Relaxed structures from a DFT study of interstitial La at the 90° Shockley partial in Si (Fd-3m)

They can include metastable forms and reference structures, such as a clean host or a free molecule. Learned potentials proposed many of the starting structures, and made any amorphous part.

The defect in the dipole's cell (LaSi576, charge +2), relaxed in r2SCAN:
577
Lattice="18.8602 -18.9094 0.0129 21.0645 18.9094 -0.0214 0 0 15.3992" pbc="T T T"
Si 19.649 -16.149 0.022
Si 21.838 -15.349 0.022
Si 15.074 -12.997 0.013
Si 21.74 -12.991 0.015
Si 17.295 -12.205 0.018
Si 23.926 -12.162 0.014
Si 10.552 -9.857 0.016
Si 17.258 -9.839 0.013
Si 23.897 -9.82 0.01
Si 19.482 -9.059 0.012
Si 19.505 -6.699 0.013
Si 26.124 -6.697 0.004
Si 8.26 -5.885 0.009
Si 15.066 -5.897 0.006
Si 21.732 -5.918 0.01
Si 28.34 -5.929 0.025
Si 21.822 -3.561 0.011
Si 8.186 -3.511 0
Si 15.159 -3.531 0.005
Si 3.687 -2.758 0.023
Si 17.43 -2.758 0.005
Si 24.059 -2.798 0.006
Si 17.722 -0.407 0.012
Si 1.103 0.398 0.04
Si 20.249 2.747 0.005
Si 34.016 2.711 0.029
Si 7.342 2.79 0.003
Si 13.74 2.896 0.017
Si 22.499 3.544 0.002
Si 29.368 3.477 0.019
Si 36.233 3.546 0.004
Si 15.947 3.609 0.006
Si 16.012 5.945 0.01
Si 22.614 5.903 0.001
Si 29.379 5.869 -0.005
Si 18.223 6.712 0.003
Si 24.859 6.675 0.001
Si 31.635 6.652 -0.001
Si 24.893 9.044 0.001
Si 11.641 9.069 -0.008
Si 18.248 9.058 0.007
Si 13.844 9.84 0.025
Si 20.456 9.848 0
Si 27.127 9.83 0.009
Si 20.426 12.204 0.002
Si 27.104 12.205 0.001
Si 16.022 12.939 -0.007
Si 22.636 12.993 -0.002
Si 22.543 15.353 -0.001
Si 18.111 16.14 -0.005
Si 28.39 -3.579 0.057
Si 3.362 -0.399 0.087
Si 7.632 0.427 0.074
Si 13.819 12.178 0.058
Si 30.592 -2.775 0.174
Si 13.34 0.614 0.262
Si 31.406 -0.705 1.137
Si 11.13 0.618 1.257
Si 11.715 -3.427 1.806
Si 10.577 2.869 1.761
Si 16.331 -16.146 1.944
Si 18.533 -15.346 1.946
Si 18.424 -12.989 1.94
Si 25.026 -12.959 1.924
Si 13.905 -12.257 1.939
Si 20.632 -12.201 1.938
Si 13.891 -9.864 1.93
Si 20.593 -9.845 1.935
Si 27.188 -9.817 1.909
Si 16.13 -9.065 1.94
Si 29.406 -9.088 1.929
Si 9.432 -9.041 1.942
Si 22.801 -9.05 1.936
Si 29.405 -6.767 1.938
Si 16.158 -6.689 1.942
Si 22.823 -6.7 1.935
Si 9.434 -6.637 1.93
Si 18.403 -5.912 1.939
Si 25.039 -5.925 1.93
Si 11.685 -5.825 1.869
Si 25.116 -3.576 1.939
Si 18.501 -3.547 1.942
Si 20.75 -2.76 1.934
Si 14.049 -2.702 1.908
Si 33.578 -0.637 1.872
Si 27.603 -0.467 1.924
Si 21.005 -0.405 1.92
Si 23.266 0.39 1.888
Si 37.716 0.402 1.915
Si 23.608 2.735 1.912
Si 4.082 2.76 1.937
Si 16.958 2.757 1.935
Si 32.755 3.38 1.947
Si 19.183 3.547 1.93
Si 25.912 3.476 1.918
Si 6.233 3.608 1.907
Si 12.71 3.733 1.921
Si 32.728 5.799 1.929
Si 19.293 5.903 1.928
Si 25.99 5.859 1.909
Si 12.732 6.04 1.931
Si 28.251 6.623 1.949
Si 14.946 6.746 1.933
Si 21.517 6.697 1.924
Si 8.345 6.77 1.864
Si 28.269 9.028 1.927
Si 14.95 9.076 1.945
Si 21.555 9.058 1.927
Si 17.153 9.848 1.931
Si 23.78 9.845 1.923
Si 17.12 12.191 1.933
Si 23.758 12.21 1.925
Si 19.313 12.989 1.927
Si 25.981 13.008 1.925
Si 19.215 15.342 1.922
Si 21.404 16.143 1.92
Si 21.089 18.503 1.926
Si 31.596 -5.984 2.024
Si 4.838 -3.535 1.951
Si 33.805 -2.955 1.977
Si 27.333 -2.815 1.978
Si 7.061 -2.708 1.958
Si 14.517 -0.374 2.007
Si 4.489 0.414 2.006
Si 16.731 0.402 1.958
Si 30.418 2.617 2.039
Si 31.582 -3.643 2.108
Si 6.799 -0.341 2.11
Si 29.856 0.273 2.542
Si 11.229 -0.343 3.462
Si 9.472 3.684 3.697
Si 26.087 -9.075 3.842
Si 12.775 -9.034 3.847
Si 12.787 -6.635 3.825
Si 10.657 -2.65 3.754
Si 24.272 -0.416 3.826
Si 36.654 -0.412 3.837
Si 26.494 0.366 3.796
Si 34.385 0.363 3.829
Si 13.68 2.784 3.827
Si 22.51 3.541 3.838
Si 36.234 3.541 3.844
Si 22.624 5.905 3.841
Si 9.45 6.009 3.766
Si 24.873 6.679 3.832
Si 24.911 9.057 3.838
Si 27.15 9.857 3.845
Si 27.148 12.251 3.842
Si 22.624 12.984 3.847
Si 22.523 15.342 3.845
Si 19.651 -16.147 3.873
Si 21.839 -15.346 3.872
Si 15.073 -13.005 3.862
Si 21.734 -12.994 3.864
Si 17.295 -12.211 3.863
Si 23.928 -12.198 3.859
Si 10.546 -9.872 3.862
Si 23.887 -9.855 3.858
Si 17.261 -9.847 3.86
Si 19.485 -9.063 3.859
Si 19.512 -6.703 3.858
Si 26.086 -6.749 3.856
Si 28.303 -6.047 3.86
Si 15.046 -5.873 3.864
Si 21.735 -5.912 3.857
Si 8.323 -5.805 3.863
Si 28.319 -3.741 3.886
Si 21.829 -3.556 3.855
Si 34.853 -3.649 3.926
Si 15.115 -3.496 3.87
Si 8.312 -3.391 3.855
Si 3.66 -2.766 3.865
Si 24.054 -2.77 3.855
Si 17.404 -2.745 3.867
Si 3.339 -0.406 3.872
Si 17.693 -0.394 3.921
Si 1.107 0.403 3.853
Si 13.424 0.426 3.901
Si 19.955 0.398 3.871
Si 20.259 2.748 3.85
Si 26.979 2.69 3.88
Si 34.014 2.714 3.854
Si 7.299 2.892 3.858
Si 15.895 3.557 3.855
Si 29.36 5.814 3.899
Si 15.989 5.91 3.857
Si 31.61 6.633 3.856
Si 18.204 6.689 3.851
Si 11.643 6.775 3.853
Si 18.237 9.04 3.853
Si 11.638 9.095 3.86
Si 13.855 9.823 3.878
Si 20.445 9.838 3.851
Si 13.842 12.147 3.912
Si 20.416 12.195 3.851
Si 16.036 12.928 3.886
Si 18.132 16.139 3.86
Si 29.316 3.41 3.967
Si 30.449 -2.866 4.054
Si 7.709 0.603 4.124
Si 29.834 -0.654 4.704
Si 9.909 0.607 5.126
Si 27.609 -0.633 5.577
Si 10.447 2.851 5.629
Si 11.705 -3.437 5.739
Si 8.358 6.746 5.716
Si 16.315 -16.153 5.798
Si 18.522 -15.356 5.798
Si 18.416 -12.997 5.793
Si 25.024 -12.947 5.797
Si 13.944 -12.206 5.785
Si 20.625 -12.211 5.79
Si 20.582 -9.855 5.787
Si 13.913 -9.831 5.771
Si 27.193 -9.831 5.762
Si 22.79 -9.068 5.781
Si 29.399 -9.069 5.796
Si 9.428 -9.049 5.786
Si 16.147 -9.05 5.782
Si 16.172 -6.683 5.779
Si 22.803 -6.723 5.784
Si 29.396 -6.748 5.806
Si 9.432 -6.647 5.784
Si 25.012 -5.959 5.779
Si 31.602 -6.008 5.849
Si 18.414 -5.909 5.781
Si 11.678 -5.834 5.763
Si 4.822 -3.55 5.779
Si 18.514 -3.55 5.779
Si 25.058 -3.627 5.786
Si 27.263 -2.921 5.784
Si 20.76 -2.756 5.778
Si 33.711 -2.81 5.803
Si 7.032 -2.709 5.77
Si 14.009 -2.696 5.819
Si 21.025 -0.404 5.779
Si 33.434 -0.447 5.777
Si 4.327 0.406 5.822
Si 16.569 0.41 5.846
Si 23.252 0.405 5.755
Si 37.749 0.402 5.751
Si 4.086 2.77 5.784
Si 16.945 2.752 5.783
Si 23.581 2.752 5.772
Si 19.179 3.54 5.773
Si 25.852 3.532 5.77
Si 32.868 3.513 5.797
Si 6.243 3.628 5.801
Si 12.658 3.586 5.755
Si 12.702 5.93 5.763
Si 19.291 5.9 5.775
Si 25.966 5.896 5.768
Si 32.787 5.884 5.778
Si 14.914 6.697 5.784
Si 21.518 6.688 5.768
Si 28.224 6.664 5.788
Si 14.937 9.036 5.799
Si 21.555 9.049 5.772
Si 28.257 9.051 5.775
Si 17.149 9.806 5.787
Si 23.78 9.832 5.766
Si 17.132 12.144 5.795
Si 23.754 12.198 5.767
Si 19.315 12.981 5.781
Si 25.973 12.996 5.763
Si 19.232 15.339 5.784
Si 21.42 16.143 5.779
Si 21.139 18.509 5.769
Si 31.58 -3.688 5.91
Si 6.533 -0.375 5.882
Si 14.251 -0.334 5.948
Si 30.642 2.682 5.878
Si 31.256 0.384 6.206
Si 9.814 -0.374 7.31
Si 26.645 0.349 7.515
Si 10.408 -2.681 7.597
Si 24.364 -0.41 7.629
Si 9.466 3.674 7.589
Si 9.441 5.996 7.643
Si 19.658 -16.149 7.721
Si 21.844 -15.348 7.721
Si 15.073 -12.998 7.716
Si 21.742 -12.991 7.715
Si 17.294 -12.204 7.718
Si 23.927 -12.163 7.713
Si 10.547 -9.865 7.713
Si 17.258 -9.839 7.713
Si 23.897 -9.822 7.709
Si 12.783 -9.053 7.697
Si 19.482 -9.056 7.712
Si 26.105 -9.042 7.687
Si 12.809 -6.668 7.674
Si 19.507 -6.695 7.712
Si 26.122 -6.703 7.702
Si 8.26 -5.882 7.707
Si 15.063 -5.898 7.705
Si 21.733 -5.909 7.708
Si 28.336 -5.937 7.724
Si 28.381 -3.593 7.733
Si 34.813 -3.633 7.707
Si 8.186 -3.509 7.698
Si 15.158 -3.531 7.705
Si 21.827 -3.549 7.709
Si 3.692 -2.76 7.723
Si 17.428 -2.757 7.705
Si 24.055 -2.759 7.701
Si 17.72 -0.406 7.711
Si 36.734 -0.414 7.685
Si 1.121 0.4 7.743
Si 19.954 0.398 7.69
Si 34.516 0.361 7.67
Si 20.246 2.748 7.702
Si 27 2.698 7.651
Si 34.023 2.701 7.725
Si 7.342 2.788 7.703
Si 13.741 2.896 7.717
Si 29.316 3.44 7.715
Si 22.493 3.546 7.697
Si 36.236 3.546 7.71
Si 15.948 3.609 7.707
Si 29.355 5.836 7.698
Si 16.012 5.946 7.711
Si 22.61 5.905 7.698
Si 31.607 6.643 7.697
Si 11.646 6.739 7.684
Si 18.225 6.707 7.706
Si 24.853 6.683 7.694
Si 24.89 9.05 7.697
Si 11.643 9.061 7.693
Si 18.251 9.052 7.714
Si 13.851 9.82 7.726
Si 20.459 9.844 7.7
Si 27.122 9.842 7.695
Si 20.43 12.2 7.703
Si 27.102 12.213 7.692
Si 16.025 12.939 7.702
Si 22.64 12.989 7.698
Si 22.549 15.348 7.701
Si 18.114 16.131 7.702
Si 3.374 -0.4 7.787
Si 7.632 0.426 7.773
Si 13.831 12.15 7.759
Si 30.595 -2.85 7.858
Si 13.341 0.614 7.963
Si 31.146 -0.606 8.366
Si 11.13 0.617 8.957
Si 33.336 -0.589 9.447
Si 11.716 -3.423 9.506
Si 27.513 -0.442 9.502
Si 10.577 2.868 9.462
Si 16.347 -16.148 9.639
Si 18.543 -15.346 9.642
Si 18.427 -12.989 9.638
Si 25.025 -12.961 9.624
Si 13.899 -12.257 9.637
Si 20.634 -12.2 9.637
Si 13.891 -9.864 9.628
Si 20.594 -9.844 9.633
Si 27.185 -9.823 9.608
Si 16.129 -9.065 9.639
Si 29.403 -9.099 9.628
Si 9.43 -9.033 9.635
Si 22.802 -9.048 9.634
Si 29.398 -6.781 9.632
Si 16.159 -6.688 9.641
Si 22.822 -6.698 9.632
Si 9.435 -6.632 9.627
Si 18.403 -5.911 9.637
Si 25.036 -5.919 9.623
Si 11.685 -5.821 9.567
Si 25.116 -3.569 9.622
Si 18.502 -3.546 9.642
Si 33.75 -2.887 9.646
Si 20.75 -2.756 9.632
Si 27.327 -2.796 9.645
Si 14.05 -2.7 9.608
Si 21.008 -0.402 9.614
Si 23.266 0.394 9.561
Si 37.746 0.404 9.617
Si 23.6 2.742 9.611
Si 4.083 2.758 9.638
Si 16.959 2.758 9.637
Si 32.732 3.376 9.634
Si 19.186 3.545 9.633
Si 25.89 3.503 9.593
Si 6.234 3.606 9.607
Si 12.71 3.732 9.622
Si 32.724 5.795 9.615
Si 19.295 5.899 9.631
Si 25.979 5.88 9.608
Si 12.733 6.039 9.633
Si 14.948 6.744 9.638
Si 21.518 6.695 9.626
Si 28.231 6.673 9.614
Si 8.344 6.765 9.564
Si 21.557 9.056 9.629
Si 28.259 9.059 9.615
Si 17.154 9.848 9.635
Si 23.782 9.843 9.624
Si 17.12 12.192 9.64
Si 23.761 12.208 9.627
Si 19.316 12.984 9.627
Si 25.983 13.007 9.625
Si 19.22 15.334 9.624
Si 21.408 16.139 9.621
Si 21.109 18.501 9.626
Si 31.594 -6.024 9.717
Si 4.84 -3.537 9.652
Si 7.063 -2.708 9.658
Si 14.52 -0.372 9.709
Si 4.494 0.413 9.708
Si 16.735 0.403 9.66
Si 30.372 2.646 9.689
Si 14.952 9.073 9.653
Si 31.582 -3.705 9.773
Si 6.802 -0.342 9.811
Si 29.676 0.357 9.859
Si 11.23 -0.342 11.163
Si 26.465 0.393 11.412
Si 9.471 3.685 11.398
Si 26.088 -9.072 11.539
Si 12.779 -9.024 11.543
Si 26.086 -6.744 11.548
Si 12.79 -6.627 11.523
Si 28.303 -6.04 11.549
Si 24.061 -2.765 11.545
Si 10.658 -2.649 11.454
Si 24.257 -0.407 11.511
Si 36.629 -0.422 11.491
Si 34.323 0.32 11.454
Si 26.969 2.72 11.55
Si 34.005 2.687 11.523
Si 13.681 2.784 11.528
Si 22.512 3.541 11.54
Si 36.231 3.526 11.526
Si 22.624 5.905 11.546
Si 9.45 6.009 11.467
Si 24.871 6.683 11.537
Si 31.616 6.652 11.54
Si 24.911 9.06 11.545
Si 27.148 9.863 11.546
Si 27.148 12.254 11.546
Si 22.626 12.983 11.549
Si 22.526 15.341 11.546
Si 18.126 16.141 11.549
Si 19.653 -16.148 11.572
Si 21.84 -15.345 11.573
Si 15.073 -13.014 11.553
Si 21.735 -12.993 11.563
Si 17.293 -12.214 11.56
Si 23.928 -12.197 11.558
Si 10.551 -9.859 11.555
Si 23.887 -9.853 11.556
Si 17.261 -9.848 11.558
Si 19.485 -9.063 11.557
Si 19.513 -6.702 11.556
Si 15.05 -5.869 11.563
Si 21.736 -5.91 11.555
Si 8.324 -5.804 11.563
Si 28.327 -3.73 11.55
Si 21.834 -3.554 11.552
Si 34.823 -3.601 11.594
Si 15.118 -3.492 11.57
Si 8.313 -3.39 11.556
Si 3.663 -2.768 11.567
Si 17.408 -2.744 11.567
Si 3.344 -0.407 11.575
Si 17.702 -0.393 11.623
Si 1.114 0.403 11.555
Si 13.424 0.426 11.601
Si 19.968 0.396 11.573
Si 20.262 2.747 11.555
Si 7.299 2.892 11.559
Si 29.274 3.535 11.562
Si 15.896 3.556 11.557
Si 15.99 5.909 11.562
Si 29.341 5.9 11.557
Si 18.206 6.688 11.553
Si 11.643 6.777 11.554
Si 18.238 9.039 11.554
Si 11.638 9.097 11.562
Si 13.854 9.83 11.585
Si 20.447 9.837 11.553
Si 13.837 12.157 11.621
Si 20.418 12.194 11.554
Si 16.022 12.963 11.573
Si 30.473 -2.875 11.691
Si 7.709 0.603 11.826
Si 29.855 -0.621 11.984
Si 31.556 0.78 12.602
Si 9.909 0.607 12.827
Si 27.541 -0.68 13.161
Si 10.447 2.852 13.33
Si 30.701 2.853 13.34
Si 11.706 -3.436 13.439
Si 37.725 0.397 13.417
Si 8.358 6.751 13.415
Si 16.308 -16.157 13.485
Si 18.516 -15.359 13.496
Si 18.413 -13 13.49
Si 25.024 -12.944 13.497
Si 13.967 -12.183 13.477
Si 20.622 -12.213 13.489
Si 20.581 -9.857 13.486
Si 13.924 -9.814 13.466
Si 27.193 -9.825 13.461
Si 22.789 -9.07 13.48
Si 29.399 -9.057 13.495
Si 9.432 -9.047 13.485
Si 16.156 -9.04 13.48
Si 16.177 -6.676 13.478
Si 22.8 -6.726 13.482
Si 29.394 -6.733 13.501
Si 9.434 -6.646 13.485
Si 25.011 -5.966 13.476
Si 31.589 -5.963 13.55
Si 18.419 -5.906 13.48
Si 11.679 -5.832 13.462
Si 4.822 -3.552 13.483
Si 25.061 -3.636 13.475
Si 18.519 -3.547 13.479
Si 27.278 -2.958 13.476
Si 20.767 -2.757 13.478
Si 33.698 -2.786 13.495
Si 7.032 -2.71 13.472
Si 14.01 -2.696 13.519
Si 21.038 -0.406 13.487
Si 33.399 -0.428 13.477
Si 4.326 0.407 13.526
Si 16.572 0.408 13.546
Si 23.272 0.404 13.46
Si 4.084 2.772 13.485
Si 16.946 2.751 13.485
Si 23.587 2.751 13.478
Si 19.18 3.54 13.475
Si 25.863 3.524 13.461
Si 6.242 3.63 13.502
Si 12.657 3.587 13.455
Si 32.944 3.573 13.466
Si 12.702 5.932 13.464
Si 19.292 5.899 13.477
Si 25.97 5.893 13.473
Si 32.813 5.93 13.467
Si 14.912 6.702 13.485
Si 21.519 6.688 13.471
Si 28.221 6.675 13.481
Si 14.934 9.043 13.503
Si 21.556 9.049 13.475
Si 28.257 9.06 13.481
Si 17.144 9.817 13.479
Si 23.781 9.832 13.471
Si 17.124 12.159 13.479
Si 23.754 12.198 13.47
Si 19.311 12.985 13.478
Si 25.975 12.993 13.469
Si 19.225 15.342 13.476
Si 21.414 16.145 13.474
Si 21.123 18.51 13.459
Si 31.56 -3.627 13.609
Si 6.532 -0.375 13.585
Si 14.253 -0.334 13.648
La 29.587 0.533 14.903
Si 9.814 -0.375 15.01
Si 10.407 -2.682 15.297
Si 26.613 0.287 15.271
Si 27.007 2.674 15.349
Si 9.466 3.677 15.288
Si 9.441 6 15.342
Si 12.79 -9.051 15.396
Si 26.106 -9.038 15.387
Si 12.811 -6.666 15.374
Si 34.817 -3.636 15.389
Si 24.333 -0.454 15.359
Si 36.716 -0.405 15.358
Si 19.958 0.398 15.393
Si 34.489 0.375 15.371
Si 11.645 6.745 15.383
